Relaxed structures from a DFT study of these cases:
- Al on Ga's site with added H near the interface of amorphous Al2O3 on amorphous InGaZnO4
- Al on Ga's site near the interface of amorphous Al2O3 on amorphous InGaZnO4

They can include metastable forms and reference structures, such as a clean host or a free molecule. Learned potentials proposed many of the starting structures, and made any amorphous part.

A periodic cell (Al52Ga20HIn20O158Zn20, net moment 1 μB), relaxed in r2SCAN:
271
Lattice="11 0 0 0 11 0 0 0 25.6374" pbc="T T T"
O 7.572 9.477 0.208
O 0.28 9.917 0.221
Ga 8.29 3.756 0.306
In 2.563 3.944 0.477
Zn 6.966 0.257 0.692
Zn 3.555 0.544 0.68
O 5.718 7.17 0.672
In 9.408 9.083 1.044
Ga 5.682 5.283 1.082
O 8.956 5.326 1.105
In 3.567 7.504 1.073
O 1.377 7.717 1.121
O 5.841 3.226 1.171
In 10.935 6.143 1.159
O 3.828 5.38 1.294
O 3.089 2.213 1.64
O 9.065 2.657 1.599
Zn 10.966 2.892 1.627
O 3.343 9.807 1.569
O 0.404 0.975 1.719
Zn 1.467 9.643 1.829
O 0.922 4.465 2.163
O 5.817 0.304 2.341
O 8.771 10.62 2.419
O 9.626 7.538 2.541
Ga 5.772 2.13 2.583
O 6.378 5.507 2.89
Zn 8.461 5.789 2.989
Ga 10.349 0.306 3.053
O 4.272 7.687 3.071
Ga 2.805 2.035 3.429
Zn 8.811 2.881 3.494
O 0.377 9.735 3.468
In 4.245 9.868 3.478
O 1.069 6.73 3.696
O 7.118 2.119 3.855
O 4.568 2.695 3.912
Ga 1.332 4.883 3.941
Zn 4.985 4.679 4.014
Ga 10.745 7.984 3.956
O 2.874 0.359 4.109
In 7.348 10.922 4.098
In 6.045 7.319 4.219
O 9.345 4.532 4.274
Zn 2.899 7.104 4.312
O 10.092 1.48 4.443
O 1.603 3.006 4.389
O 6.026 9.364 4.392
O 3.192 5.162 4.567
Zn 1.562 10.222 5.015
O 7.872 6.809 5.061
O 2.913 8.862 5.1
Ga 5.638 2.371 5.533
O 8.732 10.072 5.454
Zn 10.918 3.088 5.622
O 6.134 4.192 5.706
O 0.798 4.923 5.848
O 10.627 8.139 5.758
O 6.463 0.807 5.896
O 4.932 6.897 6.002
In 8.269 4.88 6.052
In 2.654 3.931 6.317
In 9.698 0.622 6.413
In 8.633 8.22 6.548
O 4.024 2.264 6.582
Zn 0.3 6.554 6.696
O 0.786 10.763 6.724
O 9.284 2.825 6.764
In 3.81 8.348 6.926
Zn 2.6 0.891 7.13
O 1.259 2.494 7.146
Zn 5.293 5.422 7.157
O 4.094 10.406 7.337
O 9.441 6.253 7.354
O 1.716 7.695 7.6
In 6.327 10.82 7.676
O 7.032 8.812 7.792
Ga 0.759 9.302 7.885
O 3.829 4.454 7.99
O 8.438 0.453 8.112
O 7.433 4.557 8.119
Ga 4.337 2.683 8.529
O 6.044 1.905 8.585
In 8.081 2.562 8.559
O 10.08 9.038 8.643
H 6.746 5.142 8.678
In 0.378 2.989 8.951
O 3.233 1.179 9.113
Zn 8.981 5.506 9.087
O 5.789 6.038 9.107
O 4.201 8.306 9.051
Ga 3.849 10.204 9.236
O 1.926 9.718 9.352
O 10.945 1.067 9.608
Zn 2.208 7.576 9.56
In 6.31 8.09 9.618
O 9.563 3.737 9.65
O 5.653 10.43 9.82
In 9.313 10.891 9.963
O 1.802 3.885 10.08
Zn 1.628 0.421 10.206
O 8.315 7.017 10.204
Ga 9.979 7.912 10.169
Ga 4.623 5.258 10.319
O 0.435 6.841 10.347
O 4.564 3.391 10.354
Zn 6.076 1.311 10.526
O 8.044 1.522 10.572
O 3.172 6.411 10.759
Ga 2.957 2.949 11.259
O 9.773 9.368 11.327
In 1.243 5.304 11.629
O 2.198 1.363 11.737
In 9.208 2.791 11.77
O 3.393 9.369 11.807
O 5.457 5.931 11.923
Ga 4.237 7.529 11.932
O 5.914 8.486 11.932
Zn 7.564 6.264 11.963
O 5.199 1.249 12.226
O 10.98 3.652 12.266
Zn 5.04 10.337 12.329
O 8.156 4.52 12.383
O 2.904 4.222 12.557
O 10.128 1.042 12.793
Ga 0.949 1.246 13.07
Ga 9.819 8.935 13.126
O 8.318 7.743 13.208
Ga 2.317 9.113 13.319
Zn 4.404 4.939 13.421
O 0.575 8.261 13.409
O 3.313 7.348 13.488
Ga 5.938 2.046 13.673
O 7.797 2.173 13.747
O 0.62 5.597 13.652
Ga 6.705 8.439 13.747
O 1.546 10.731 13.923
O 5.905 3.855 13.997
Al 7.778 4.058 14.046
O 6.267 10.196 14.038
Al 0.084 3.979 14.059
O 1.024 2.51 14.347
O 9.512 9.919 14.625
Al 0.673 6.978 14.651
In 9.316 1.052 14.801
O 9.459 3.786 14.837
O 7.499 5.58 15.026
O 3.156 9.23 15.093
O 5.766 7.609 15.21
O 4.161 5.697 15.339
Al 3.688 7.509 15.314
O 5.333 1.454 15.361
O 10.237 7.229 15.62
Al 6.193 10.927 15.647
O 2.013 6.779 15.731
Al 1.987 10.43 15.658
O 3.097 3.405 15.838
Al 5.862 5.684 15.82
Al 8.668 6.487 16.05
Al 1.437 2.52 16.091
O 0.687 4.264 16.095
Al 2.481 5.052 16.08
Al 9.864 8.966 16.099
O 7.83 0.305 16.215
O 2.278 0.996 16.312
Al 4.617 2.756 16.412
O 8.214 8.237 16.368
O 0.51 9.653 16.374
O 10.557 1.864 16.477
Al 9.844 3.568 16.664
O 5.773 4.093 16.764
O 5.551 9.75 16.781
Al 6.537 8.219 16.924
O 8.095 2.792 17.235
O 8.943 5.133 17.189
O 3.989 7.662 17.29
O 6.668 6.389 17.358
Al 7.302 4.305 17.621
O 2.758 10.158 17.696
Al 7.908 1.139 17.773
Al 4.221 9.307 17.847
O 4.318 1.933 17.929
O 2.543 5.214 17.853
Al 2.656 1.052 18.148
O 1.56 2.579 18.062
Al 1.016 9.581 18.085
Al 2.759 6.878 18.331
O 10.333 3.507 18.497
O 10.198 9.09 18.533
O 6.497 0.524 18.647
Al 10.899 1.783 18.633
Al 1.169 4.307 18.627
O 1.393 7.944 18.563
O 9.336 0.8 18.749
O 6.756 8.5 18.707
O 0.889 0.204 18.826
O 0.128 5.746 18.874
Al 7.215 6.784 19.138
Al 9.47 5.042 19.208
O 7.481 4.734 19.327
O 8.954 6.832 19.321
Al 10.709 7.433 19.265
Al 5.133 1.509 19.473
O 4.567 9.342 19.633
Al 9.488 10.289 19.649
Al 6.394 9.964 19.793
O 3.352 0.887 19.889
O 3.473 6.74 19.947
O 1.882 4.247 20.337
O 5.962 6.386 20.34
O 0.454 1.914 20.443
O 6 2.799 20.451
O 8.005 10.168 20.512
Al 0.984 0.199 20.716
Al 4.857 7.76 20.744
Al 6.163 4.621 20.781
O 2.077 9.756 20.842
O 5.58 0.348 20.879
O 9.78 4.707 20.938
Al 3.769 10.468 20.95
O 0.116 7.475 20.993
Al 2.958 5.473 21.054
O 10.458 10.361 21.076
Al 1.304 3.001 21.469
O 6.213 8.771 21.46
O 4.386 4.571 21.626
Al 6.603 1.654 21.821
Al 0.065 5.782 21.81
Al 1.672 8.173 21.768
O 3.624 8.246 22.006
Al 7.597 9.614 22.141
O 8.27 2.338 22.245
O 1.836 6.282 22.153
O 7.194 4.855 22.295
Al 8.876 4.193 22.384
O 1.01 0.466 22.531
O 2.7 2.455 22.487
O 0.447 3.98 22.632
O 3.877 10.931 22.76
Al 4.149 3.37 22.91
Al 10.615 10.24 22.868
O 6.988 0.097 23.01
O 9.067 9.076 22.989
O 5.617 2.401 23.122
O 9.791 5.94 23.084
Al 2.48 0.857 23.304
O 0.771 8.854 23.268
O 5.026 6.429 23.602
Al 4.146 7.9 23.634
Al 6.581 5.752 23.707
Al 9.277 7.46 23.759
Al 5.354 10.819 23.753
Al 8.708 1.725 23.869
O 10.004 0.536 24.176
O 9.313 3.546 24.197
O 7.579 7.159 24.189
Al 0.097 3.945 24.324
O 5.359 9.111 24.256
O 4.058 3.472 24.676
O 2.827 8.037 24.76
O 2.155 0.548 24.965
Al 5.713 2.641 25.017
Al 1.044 8.392 25.007
O 6.692 4.597 25.089
O 5.2 0.811 25.229
O 7.504 1.953 25.174
O 0.987 5.162 25.205
O 10.262 7.663 25.224
Al 6.559 8.21 25.209
O 0.585 2.587 25.335
Al 0.447 0.749 25.492

A periodic cell (Al52Ga20HIn20O158Zn20, charge -1), relaxed in r2SCAN:
271
Lattice="11 0 0 0 11 0 0 0 25.6374" pbc="T T T"
O 7.579 9.473 0.199
O 0.29 9.899 0.215
Ga 8.315 3.741 0.305
In 2.575 3.922 0.514
Zn 6.947 0.241 0.682
Zn 3.568 0.526 0.703
O 5.722 7.173 0.656
In 9.421 9.077 1.019
Ga 5.691 5.281 1.076
O 8.984 5.317 1.078
In 3.593 7.512 1.068
O 1.403 7.712 1.116
O 5.831 3.216 1.169
In 10.974 6.123 1.173
O 3.839 5.384 1.292
O 9.109 2.644 1.581
O 3.356 9.804 1.627
O 0.418 0.937 1.727
O 3.094 2.172 1.68
Zn 0.012 2.863 1.652
Zn 1.475 9.639 1.824
O 0.97 4.442 2.153
O 5.817 0.286 2.331
O 8.811 10.578 2.429
O 9.653 7.533 2.486
Ga 5.791 2.114 2.576
O 6.398 5.527 2.853
Zn 8.459 5.796 2.939
Ga 10.383 0.267 3.079
O 4.311 7.672 3.073
Ga 2.843 1.988 3.485
Zn 8.884 2.852 3.492
O 0.424 9.704 3.483
O 1.041 6.663 3.634
In 4.251 9.836 3.552
O 7.186 2.077 3.784
O 4.598 2.668 3.909
Ga 10.745 7.947 3.921
Zn 5.008 4.691 4.02
Ga 1.325 4.82 3.979
In 7.376 10.926 4.077
O 2.904 0.327 4.243
O 9.425 4.534 4.189
Zn 2.866 7.056 4.189
In 6.085 7.307 4.247
O 1.548 2.949 4.304
O 6.068 9.363 4.389
O 10.089 1.436 4.458
O 3.205 5.145 4.586
O 8.001 6.85 4.926
O 2.94 8.713 5.145
Zn 1.593 10.075 5.091
Ga 5.7 2.443 5.517
O 6.272 4.207 5.499
O 8.722 10.067 5.466
Zn 0.212 2.945 5.725
O 10.662 8.139 5.706
O 6.509 0.869 5.886
O 0.835 4.937 5.876
In 8.426 4.957 5.936
O 5.193 6.811 6.078
In 9.755 0.561 6.434
In 8.682 8.209 6.52
O 4.104 2.444 6.6
In 2.805 4.257 6.563
Zn 0.347 6.595 6.746
O 0.81 10.812 6.719
Zn 2.783 0.951 7.017
O 9.757 2.652 6.999
In 3.737 7.991 6.989
O 1.569 2.627 7.246
O 4.09 10.317 7.189
Zn 5.83 5.423 7.312
O 9.468 6.327 7.366
In 6.392 10.73 7.57
O 1.603 7.823 7.665
O 7.566 4.46 7.768
O 7.098 8.745 7.766
H 4.992 4.082 7.923
O 3.27 5.745 7.917
Ga 0.788 9.444 7.981
O 8.475 0.422 8.104
In 8.135 2.553 8.515
Ga 4.554 2.593 8.554
O 6.185 1.792 8.653
O 10.11 9.119 8.71
In 0.283 3.072 8.849
Zn 8.648 5.523 9.017
O 4.144 8.317 9.031
O 3.391 1.135 9.056
Ga 3.888 10.206 9.07
O 5.853 6.102 9.279
O 1.964 9.825 9.399
Ga 4.153 5.422 9.544
O 0.031 1.128 9.563
In 6.287 8.128 9.621
O 5.721 10.362 9.619
O 9.469 3.796 9.668
Zn 2.203 7.697 9.655
In 9.429 10.917 9.964
O 4.329 3.617 10.144
O 1.659 4.042 10.05
Zn 1.759 0.577 10.164
O 8.353 7.024 10.226
Ga 9.979 7.932 10.198
Zn 6.242 1.054 10.527
O 0.498 6.984 10.468
O 8.142 1.473 10.579
O 3.258 6.475 10.818
Ga 2.878 3.145 11.213
O 9.726 9.386 11.358
O 2.227 1.514 11.725
In 1.196 5.396 11.698
O 5.888 8.646 11.693
In 9.224 2.826 11.751
O 3.354 9.38 11.863
Zn 7.637 6.256 11.981
Ga 4.277 7.565 11.978
O 5.268 1.212 12.154
O 10.981 3.69 12.293
O 8.131 4.493 12.402
Zn 4.983 10.327 12.409
O 2.89 4.334 12.584
O 10.144 1.073 12.779
O 5.722 6.453 12.754
Ga 0.966 1.287 13.044
O 8.292 7.732 13.239
Ga 9.739 8.937 13.157
Ga 2.268 9.092 13.338
Zn 4.439 5.035 13.4
O 3.239 7.367 13.512
O 0.512 8.28 13.466
Ga 5.918 2.029 13.636
Ga 6.513 8.141 13.633
O 0.553 5.619 13.711
O 7.775 2.153 13.751
O 1.542 10.759 13.898
O 5.862 3.822 13.973
O 6.153 9.975 14.033
Al 0.058 3.984 14.092
Al 7.737 4.038 14.062
O 1.004 2.513 14.364
Al 0.636 7.001 14.706
O 9.495 9.936 14.658
In 9.303 1.057 14.788
O 9.431 3.76 14.856
O 7.47 5.54 15.08
O 3.096 9.222 15.14
O 5.293 1.388 15.303
Al 3.644 7.496 15.348
O 5.702 7.561 15.335
O 4.102 5.674 15.376
Al 1.927 10.435 15.634
Al 6.153 10.837 15.581
O 10.202 7.23 15.677
Al 5.81 5.682 15.843
O 1.973 6.769 15.785
O 3.07 3.373 15.863
Al 1.415 2.506 16.107
O 0.663 4.246 16.125
Al 2.468 5.032 16.096
Al 8.633 6.479 16.084
Al 9.817 8.968 16.13
O 7.77 0.299 16.181
O 2.243 0.974 16.327
Al 4.604 2.709 16.382
O 8.179 8.222 16.418
O 0.478 9.653 16.389
O 10.535 1.848 16.494
Al 9.815 3.55 16.68
O 5.743 4.059 16.756
O 5.527 9.747 16.814
Al 6.493 8.195 16.941
O 8.067 2.787 17.243
O 8.936 5.121 17.219
O 3.949 7.656 17.33
O 6.654 6.337 17.405
Al 7.27 4.311 17.619
Al 7.871 1.12 17.745
O 2.733 10.16 17.758
O 4.313 1.892 17.914
O 2.523 5.192 17.875
Al 4.191 9.302 17.862
O 1.541 2.555 18.082
Al 0.997 9.57 18.094
Al 2.644 1.036 18.154
Al 2.721 6.861 18.343
O 10.315 3.487 18.512
O 10.168 9.073 18.54
Al 10.872 1.763 18.633
Al 1.146 4.286 18.634
O 1.362 7.934 18.585
O 6.488 0.509 18.666
O 9.3 0.784 18.735
O 6.72 8.471 18.73
O 0.844 0.184 18.849
O 0.111 5.729 18.898
Al 9.449 5.022 19.213
Al 7.197 6.763 19.157
O 7.464 4.706 19.344
Al 10.683 7.419 19.276
O 8.934 6.813 19.351
Al 5.123 1.494 19.471
Al 9.473 10.284 19.649
O 4.551 9.336 19.653
Al 6.379 9.951 19.795
O 3.338 0.891 19.902
O 3.454 6.726 19.956
O 1.871 4.228 20.347
O 5.946 6.366 20.364
O 0.431 1.9 20.459
O 5.982 2.783 20.46
O 7.992 10.145 20.515
Al 0.962 0.188 20.726
Al 4.843 7.749 20.743
Al 6.157 4.602 20.788
O 5.567 0.336 20.891
O 9.771 4.685 20.945
O 2.063 9.751 20.857
O 0.1 7.464 21.006
Al 3.754 10.466 20.951
Al 2.947 5.455 21.059
O 10.435 10.353 21.088
Al 1.295 2.983 21.476
O 6.199 8.754 21.479
O 4.374 4.554 21.641
Al 6.594 1.641 21.821
Al 0.056 5.763 21.808
Al 1.664 8.157 21.768
O 3.611 8.227 22.01
Al 7.59 9.595 22.144
O 1.823 6.265 22.157
O 8.262 2.322 22.252
O 7.189 4.834 22.305
Al 8.874 4.175 22.391
O 0.998 0.451 22.547
O 2.689 2.437 22.502
O 0.443 3.963 22.64
O 3.867 10.915 22.765
Al 4.138 3.352 22.921
Al 10.606 10.223 22.876
O 6.99 0.086 23.014
O 9.062 9.06 22.997
O 5.609 2.384 23.13
O 9.784 5.919 23.087
Al 2.471 0.838 23.316
O 0.77 8.84 23.269
O 5.03 6.421 23.611
Al 4.154 7.894 23.63
Al 6.584 5.74 23.711
Al 5.351 10.814 23.746
Al 9.285 7.441 23.76
Al 8.703 1.705 23.873
O 9.996 0.516 24.19
O 9.322 3.522 24.201
O 7.586 7.147 24.19
Al 0.109 3.924 24.334
O 5.364 9.107 24.252
O 4.054 3.456 24.689
O 2.841 8.046 24.76
O 2.166 0.522 24.98
Al 5.713 2.631 25.023
Al 1.054 8.377 25.003
O 6.702 4.589 25.095
O 5.197 0.797 25.229
O 7.501 1.941 25.18
O 1.003 5.142 25.207
O 10.28 7.646 25.217
Al 6.567 8.207 25.197
O 0.602 2.562 25.338
Al 0.453 0.732 25.499

A periodic cell (Al52Ga20HIn20O158Zn20, charge -1), relaxed in r2SCAN:
271
Lattice="11 0 0 0 11 0 0 0 25.6374" pbc="T T T"
O 7.603 9.458 0.206
O 0.305 9.893 0.219
Ga 8.318 3.751 0.306
In 2.579 3.92 0.472
O 5.712 7.165 0.63
Zn 6.981 0.234 0.669
Zn 3.58 0.509 0.674
Ga 5.699 5.275 1.058
O 8.974 5.327 1.091
In 3.584 7.488 1.069
O 1.407 7.698 1.097
In 9.437 9.056 1.054
O 5.855 3.2 1.154
In 10.965 6.126 1.18
O 3.844 5.362 1.28
O 3.098 2.177 1.615
O 9.102 2.647 1.58
Zn 0.003 2.854 1.635
O 3.354 9.775 1.57
O 0.42 0.934 1.724
Zn 1.476 9.601 1.845
O 0.955 4.434 2.139
O 5.825 0.253 2.309
O 8.809 10.578 2.434
O 9.675 7.523 2.54
Ga 5.818 2.083 2.554
O 6.385 5.522 2.832
Zn 8.441 5.819 2.968
Ga 10.387 0.257 3.079
O 4.29 7.67 3.078
Ga 2.847 1.994 3.412
Zn 8.87 2.854 3.491
O 0.411 9.684 3.504
In 4.285 9.849 3.468
O 1.101 6.706 3.6
O 7.191 2.035 3.781
O 4.606 2.637 3.864
Zn 4.992 4.651 3.939
Ga 1.372 4.853 3.918
Ga 10.771 7.915 4.006
O 2.907 0.319 4.103
In 7.388 10.89 4.112
O 9.328 4.535 4.231
O 1.639 2.971 4.325
Zn 2.879 7.098 4.297
In 6.008 7.281 4.283
O 10.125 1.448 4.443
O 6.046 9.351 4.419
O 3.23 5.166 4.545
O 7.907 6.85 4.937
Zn 1.617 10.185 5.042
O 2.969 8.822 5.127
Ga 5.679 2.4 5.502
O 6.167 4.195 5.484
O 8.798 10.052 5.453
Zn 0.097 3.001 5.638
O 0.832 4.92 5.75
O 10.654 7.984 5.806
O 6.528 0.848 5.899
In 8.256 4.918 5.96
O 5.04 6.841 6.138
In 9.756 0.596 6.448
In 2.741 4.061 6.381
In 8.625 8.218 6.529
O 4.112 2.345 6.581
O 0.795 10.746 6.709
O 9.563 2.71 6.862
Zn 0.207 6.377 6.935
In 3.856 8.311 6.962
Zn 2.69 0.973 7.12
O 1.432 2.541 7.161
O 4.098 10.422 7.329
Zn 5.623 5.404 7.36
O 9.21 6.332 7.38
O 1.755 7.722 7.646
In 6.324 10.842 7.671
O 7.329 4.407 7.782
O 7.013 8.841 7.785
Ga 0.819 9.316 7.911
O 3.976 4.528 8.02
O 8.44 0.428 8.108
H 0.427 5.159 8.21
In 8.088 2.557 8.482
Ga 4.416 2.748 8.544
O 6.069 1.869 8.616
O 10.136 9.084 8.671
In 0.261 3.384 8.787
Zn 8.383 5.547 9.028
O 3.329 1.238 9.126
O 4.164 8.354 9.081
Ga 3.821 10.259 9.241
O 5.957 6.146 9.273
O 1.913 9.897 9.359
O 10.869 1.364 9.522
Zn 2.26 7.595 9.589
O 9.307 3.849 9.652
In 6.301 8.192 9.659
O 5.649 10.415 9.832
In 9.424 10.955 9.939
Zn 1.573 0.732 10.015
O 1.824 3.848 10.094
Ga 10.014 7.92 10.171
O 8.329 7.113 10.254
O 4.638 3.428 10.383
Ga 4.75 5.291 10.358
Zn 6.114 1.291 10.543
O 0.54 6.992 10.486
O 8.061 1.456 10.591
O 3.247 6.405 10.775
Ga 3 2.959 11.24
O 9.789 9.414 11.316
In 9.203 2.852 11.638
In 1.335 5.327 11.601
O 2.221 1.367 11.71
O 3.41 9.355 11.835
O 5.489 5.948 12.028
Zn 7.585 6.279 11.972
Ga 4.258 7.524 11.978
O 5.925 8.507 11.955
O 5.227 1.251 12.242
O 10.954 3.74 12.154
Zn 5.032 10.347 12.35
O 8.155 4.527 12.405
O 2.932 4.202 12.572
O 10.169 1.137 12.781
Ga 0.995 1.284 13.062
Ga 9.837 8.942 13.096
O 8.342 7.752 13.221
Ga 2.311 9.124 13.321
Zn 4.417 4.921 13.446
O 0.582 8.263 13.434
O 3.295 7.345 13.513
Ga 5.962 2.044 13.693
O 0.705 5.566 13.69
O 7.814 2.188 13.803
Ga 6.726 8.449 13.752
Al 0.032 3.981 13.9
O 1.544 10.756 13.928
O 5.915 3.846 14.035
O 6.286 10.204 14.05
Al 7.795 4.057 14.061
O 1.029 2.598 14.334
O 9.528 9.929 14.594
Al 0.7 6.966 14.66
In 9.342 1.057 14.777
O 9.511 3.856 14.838
O 7.508 5.579 15.04
O 3.15 9.239 15.1
O 5.78 7.617 15.211
Al 3.692 7.516 15.324
O 5.346 1.449 15.378
O 4.174 5.705 15.358
O 10.251 7.222 15.612
Al 1.982 10.439 15.66
Al 6.22 10.931 15.657
O 3.104 3.407 15.846
Al 5.874 5.685 15.83
O 2.023 6.782 15.769
Al 1.43 2.532 16.096
Al 2.516 5.06 16.111
Al 8.687 6.48 16.052
Al 9.87 8.966 16.056
O 7.862 0.286 16.218
O 2.277 1.006 16.305
O 10.566 1.87 16.429
Al 4.628 2.757 16.417
O 0.734 4.264 16.368
O 8.231 8.236 16.361
O 0.504 9.66 16.379
Al 9.878 3.574 16.669
O 5.78 4.095 16.783
O 5.567 9.756 16.786
Al 6.551 8.221 16.922
O 8.107 2.784 17.213
O 8.951 5.129 17.197
O 4.01 7.678 17.292
O 6.678 6.396 17.363
Al 7.32 4.29 17.621
O 2.76 10.165 17.694
Al 7.935 1.134 17.766
Al 4.231 9.323 17.845
O 4.327 1.925 17.93
O 2.63 5.221 17.881
O 1.565 2.539 18.101
Al 1.015 9.575 18.091
Al 2.664 1.048 18.151
Al 2.788 6.889 18.336
O 10.312 3.479 18.518
Al 1.159 4.319 18.492
O 6.519 0.526 18.643
O 1.413 7.942 18.564
O 10.215 9.077 18.557
Al 10.918 1.784 18.692
O 6.782 8.503 18.706
O 9.356 0.796 18.753
O 0.126 5.746 18.832
O 0.891 0.186 18.852
Al 7.231 6.783 19.136
Al 9.485 5.031 19.209
O 7.492 4.722 19.326
O 8.964 6.822 19.339
Al 10.722 7.421 19.262
Al 5.149 1.499 19.47
O 4.586 9.341 19.629
Al 9.509 10.284 19.655
Al 6.415 9.963 19.788
O 3.372 0.872 19.89
O 3.492 6.756 19.955
O 1.861 4.262 20.296
O 5.979 6.38 20.337
O 6.021 2.788 20.445
O 0.456 1.891 20.482
O 8.022 10.17 20.513
Al 0.996 0.178 20.736
Al 4.878 7.754 20.746
Al 6.18 4.612 20.769
O 2.091 9.74 20.843
O 5.602 0.34 20.877
O 9.803 4.696 20.937
Al 3.782 10.452 20.95
Al 2.964 5.457 21.018
O 0.144 7.45 20.988
O 10.466 10.345 21.091
Al 1.323 3.02 21.441
O 6.236 8.763 21.455
O 4.394 4.552 21.597
Al 6.626 1.646 21.813
Al 0.095 5.764 21.807
Al 1.696 8.154 21.765
O 3.65 8.261 22.005
O 1.87 6.269 22.148
Al 7.618 9.605 22.137
O 8.292 2.327 22.242
O 7.212 4.842 22.286
Al 8.897 4.186 22.38
O 1.03 0.427 22.548
O 2.709 2.447 22.469
O 0.476 3.977 22.632
O 3.894 10.931 22.754
Al 4.162 3.36 22.892
Al 10.631 10.217 22.879
O 7.011 0.088 23.005
O 9.081 9.059 22.992
O 5.633 2.393 23.11
O 9.81 5.928 23.077
Al 2.495 0.854 23.303
O 0.783 8.823 23.264
O 5.046 6.416 23.564
Al 4.172 7.889 23.627
Al 6.599 5.74 23.695
Al 5.373 10.811 23.737
Al 9.299 7.443 23.761
Al 8.731 1.714 23.866
O 10.018 0.517 24.181
O 9.336 3.533 24.191
O 7.598 7.144 24.183
O 5.388 9.104 24.239
Al 0.121 3.927 24.323
O 4.072 3.46 24.659
O 2.853 8.026 24.748
O 2.178 0.528 24.962
Al 5.73 2.627 25.006
Al 1.067 8.369 25.001
O 6.709 4.587 25.079
O 5.218 0.796 25.214
O 7.522 1.938 25.165
O 1.004 5.147 25.202
O 10.28 7.645 25.225
Al 6.583 8.204 25.196
O 0.608 2.562 25.328
Al 0.47 0.724 25.495
